Relaxed surfaces of Ta4Re4V2O29 (R32)

Miller indices refer to the conventional cell with roughly a = 5.2 Å, c = 66.3 Å. A slab's termination, or an adsorbate's site, needn't be the most stable one. Unless it was free, the lattice is the bulk crystal's, which may come from another functional.

A (0001) slab (29 O, 4 Re, 4 Ta and 2 V atoms), relaxed in r2SCAN+rVV10 with the first 27 atoms held:
39
Lattice="5.1613 0 0 -2.5806 4.4698 0 0 0 37.072" pbc="T T F"
O 2.144 0.032 11.992
O 4.061 1.841 11.992
O 1.537 2.597 11.992
Re 2.581 1.49 12.971
O 3.686 0.424 14.112
O 1.105 1.066 14.112
O 2.951 2.98 14.112
Re 0 0 15.254
O -0.437 1.457 16.233
O 1.538 3.363 16.233
O -1.1 4.12 16.233
Ta 0 2.98 17.516
O 3.179 0 18.536
O 0.991 1.716 18.536
O -1.59 2.753 18.536
Ta 2.581 1.49 19.556
O 1.48 0.35 20.839
O 4.118 1.107 20.839
O 2.143 3.013 20.839
Re 0 0 21.818
O 0.37 1.49 22.96
O -1.475 3.404 22.96
O 1.105 4.045 22.96
Re 0 2.98 24.101
O -1.044 1.873 25.08
O 1.481 2.629 25.08
O -0.437 4.438 25.08
O 0 0 7.482
V 0 0 9.05
O 0.654 1.509 9.69
O -1.601 3.149 9.69
O 0.947 4.282 9.69
Ta 0 2.98 10.701
Ta 2.581 1.49 26.371
O 3.528 0.188 27.382
O 0.98 1.321 27.382
O 3.234 2.961 27.382
V 0 0 28.022
O 0 0 29.59

A (0001) slab (58 O, 8 Re, 8 Ta and 4 V atoms), relaxed in r2SCAN+rVV10 with the first 42 atoms held:
78
Lattice="5.1613 0 0 -2.5806 4.4698 0 0 0 59.2799" pbc="T T F"
O 3.179 0 18.536
O 0.991 1.716 18.536
O -1.59 2.753 18.536
Ta 2.581 1.49 19.556
O 1.48 0.35 20.839
O 4.118 1.107 20.839
O 2.143 3.013 20.839
Re 0 0 21.818
O 0.37 1.49 22.96
O -1.475 3.404 22.96
O 1.105 4.045 22.96
Re 0 2.98 24.101
O -1.044 1.873 25.08
O 1.481 2.629 25.08
O -0.437 4.438 25.08
Ta 2.581 1.49 26.369
O 3.545 0.207 27.384
O 0.987 1.297 27.384
O 3.21 2.966 27.384
V 0 0 28.044
O 0 0 29.622
O 0 2.98 29.658
V 0 2.98 31.236
O 3.21 0.013 31.896
O 0.987 1.683 31.896
O 3.545 2.773 31.896
Ta 2.581 1.49 32.911
O 1.481 0.351 34.2
O 4.117 1.107 34.2
O 2.144 3.012 34.2
Re 0 0 35.179
O 0.37 1.49 36.32
O -1.476 3.404 36.32
O 1.105 4.046 36.32
Re 0 2.98 37.462
O -1.043 1.873 38.441
O 1.48 2.63 38.441
O -0.437 4.437 38.441
Ta 2.581 1.49 39.724
O 3.572 0.227 40.744
O 0.991 1.263 40.744
O 3.179 2.98 40.744
O 0 0 7.484
V 0 0 9.051
O 0.654 1.509 9.691
O -1.601 3.149 9.691
O 0.947 4.282 9.691
Ta 0 2.98 10.703
O 2.143 0.032 11.993
O 4.062 1.84 11.993
O 1.537 2.598 11.993
Re 2.581 1.49 12.972
O 3.685 0.424 14.113
O 1.105 1.066 14.113
O 2.952 2.98 14.113
Re 0 0 15.254
O -0.438 1.457 16.233
O 1.538 3.362 16.233
O -1.1 4.121 16.233
Ta 0 2.98 17.517
Ta 0 0 41.763
O -0.438 1.523 43.047
O 1.481 3.329 43.047
O -1.043 4.087 43.047
Re 0 2.98 44.026
O 2.952 0 45.167
O 1.105 1.914 45.167
O -1.476 2.556 45.167
Re 2.581 1.49 46.308
O 1.537 0.382 47.287
O 4.062 1.14 47.287
O 2.143 2.948 47.287
Ta 0 0 48.577
O 0.654 1.471 49.589
O -1.634 3.168 49.589
O 0.98 4.3 49.589
V 0 2.98 50.229
O 0 2.98 51.796
